Relaxed crystal structures

Cs2HgSnSe4 (I-42m), relaxed in r2SCAN+rVV10:
{"group": "I-42m", "cell": {"a": 8.546, "c": 7.207}, "sites": [["Sn", "2a", 0, 0, 0], ["Hg", "2b", 0, 0, 0.5], ["Cs", "4c", 0, 0.5, 0], ["Se", "8i", 0.1601, 0.1601, 0.2321]]}

Cs2HgGeTe4 (Fddd), relaxed in r2SCAN+rVV10:
{"group": "Fddd", "origin": 2, "cell": {"a": 7.025, "b": 14.135, "c": 26.973}, "sites": [["Ge", "8a", 0.125, 0.125, 0.125], ["Hg", "8b", 0.625, 0.125, 0.125], ["Cs", "16g", 0.125, 0.125, 0.4429], ["Te", "32h", 0.9025, 0.2253, 0.1812]]}

Cs2HgGeTe4 (Fddd), relaxed in r2SCAN+rVV10:
{"group": "Fddd", "origin": 2, "cell": {"a": 7.063, "b": 14.267, "c": 25.652}, "sites": [["Cs", "16g", 0.125, 0.125, 0.4383], ["Hg", "8a", 0.125, 0.125, 0.125], ["Ge", "8b", 0.125, 0.125, 0.625], ["Te", "32h", 0.0979, 0.278, 0.9357]]}

Cs2HgSiTe4 (Fddd), relaxed in r2SCAN+rVV10:
{"group": "Fddd", "origin": 2, "cell": {"a": 7.042, "b": 14.134, "c": 25.899}, "sites": [["Cs", "16g", 0.125, 0.125, 0.4392], ["Hg", "8a", 0.125, 0.125, 0.125], ["Si", "8b", 0.125, 0.125, 0.625], ["Te", "32h", 0.0909, 0.2799, 0.9338]]}

Cs2HgSnTe4 (Fddd), relaxed in r2SCAN+rVV10:
{"group": "Fddd", "origin": 2, "cell": {"a": 7.081, "b": 14.709, "c": 25.732}, "sites": [["Cs", "16g", 0.125, 0.125, 0.4384], ["Hg", "8a", 0.125, 0.125, 0.125], ["Sn", "8b", 0.125, 0.125, 0.625], ["Te", "32h", 0.112, 0.2736, 0.938]]}

Cs2HgGeTe4 (C2/c), relaxed in r2SCAN+rVV10:
{"group": "C2/c", "cell": {"a": 12.381, "b": 11.999, "c": 17.968, "beta": 100.5}, "sites": [["Cs", "8f", 0.4695, 0.177, 0.0927], ["Cs", "8f", 0.2213, 0.0621, 0.6122], ["Hg", "8f", 0.3946, 0.1859, 0.8221], ["Ge", "8f", 0.1403, 0.057, 0.3391], ["Te", "4e", 0, 0.9266, 0.25], ["Te", "4e", 0, 0.4694, 0.25], ["Te", "8f", 0.2421, 0.4107, 0.077], ["Te", "8f", 0.2611, 0.1708, 0.2654], ["Te", "8f", 0.4632, 0.33, 0.5746]]}

Cs2HgGeTe4 (C2/c), relaxed in r2SCAN+rVV10:
{"group": "C2/c", "cell": {"a": 12.282, "b": 12.144, "c": 17.952, "beta": 98.78}, "sites": [["Cs", "8f", 0.4651, 0.1856, 0.0996], ["Cs", "8f", 0.208, 0.0619, 0.6102], ["Ge", "8f", 0.4033, 0.1887, 0.8403], ["Hg", "8f", 0.1424, 0.0551, 0.319], ["Te", "4e", 0, 0.9014, 0.25], ["Te", "4e", 0, 0.4388, 0.25], ["Te", "8f", 0.1787, 0.4545, 0.0773], ["Te", "8f", 0.2546, 0.2005, 0.2349], ["Te", "8f", 0.4502, 0.3046, 0.5758]]}

CsKHgGeTe4 (C2/c), relaxed in r2SCAN+rVV10:
{"group": "C2/c", "cell": {"a": 12.645, "b": 11.299, "c": 17.439, "beta": 95.75}, "sites": [["K", "8f", 0.4458, 0.178, 0.0908], ["Cs", "8f", 0.2172, 0.0988, 0.6096], ["Ge", "8f", 0.405, 0.1903, 0.8452], ["Hg", "8f", 0.1382, 0.0366, 0.3181], ["Te", "4e", 0, 0.8709, 0.25], ["Te", "4e", 0, 0.4453, 0.25], ["Te", "8f", 0.1753, 0.4737, 0.0749], ["Te", "8f", 0.2474, 0.1886, 0.2227], ["Te", "8f", 0.4615, 0.3183, 0.5706]]}

Cs2Hg2CdGeTe6 (C2/c), relaxed in r2SCAN+rVV10:
{"group": "C2/c", "cell": {"a": 12.497, "b": 12.487, "c": 24.207, "beta": 97.6}, "sites": [["Cs", "8f", 0.4202, 0.1905, 0.4292], ["Cs", "8f", 0.1635, 0.9362, 0.4214], ["Hg", "4e", 0, 0.0734, 0.25], ["Hg", "4e", 0, 0.5444, 0.25], ["Hg", "8f", 0.234, 0.3104, 0.2451], ["Ge", "8f", 0.7853, 0.0567, 0.379], ["Cd", "8f", 0.5366, 0.8079, 0.3751], ["Te", "8f", 0.8839, 0.4511, 0.3261], ["Te", "8f", 0.8941, 0.9295, 0.3207], ["Te", "8f", 0.6409, 0.1841, 0.3248], ["Te", "8f", 0.6618, 0.6715, 0.3205], ["Te", "8f", 0.6902, 0.9383, 0.4462], ["Te", "8f", 0.9218, 0.1711, 0.4438]]}

Cs2HgSnTe4 (P4/nbm), relaxed in r2SCAN+rVV10:
{"group": "P4/nbm", "origin": 1, "cell": {"a": 9.048, "c": 7.574}, "sites": [["Cs", "2a", 0, 0, 0], ["Cs", "2b", 0, 0, 0.5], ["Sn", "2c", 0, 0.5, 0], ["Hg", "2d", 0, 0.5, 0.5], ["Te", "8m", 0.1652, 0.6652, 0.2393]]}

Cs2HgSnTe4 (C2/c), relaxed in r2SCAN+rVV10:
{"group": "C2/c", "cell": {"a": 12.51, "b": 12.377, "c": 17.898, "beta": 99.13}, "sites": [["Cs", "8f", 0.4673, 0.1748, 0.1015], ["Cs", "8f", 0.2235, 0.0662, 0.6138], ["Hg", "8f", 0.3966, 0.1913, 0.8267], ["Sn", "8f", 0.144, 0.0541, 0.3427], ["Te", "4e", 0, 0.9169, 0.25], ["Te", "4e", 0, 0.4565, 0.25], ["Te", "8f", 0.2357, 0.4028, 0.0687], ["Te", "8f", 0.2653, 0.1754, 0.2599], ["Te", "8f", 0.4743, 0.333, 0.5677]]}
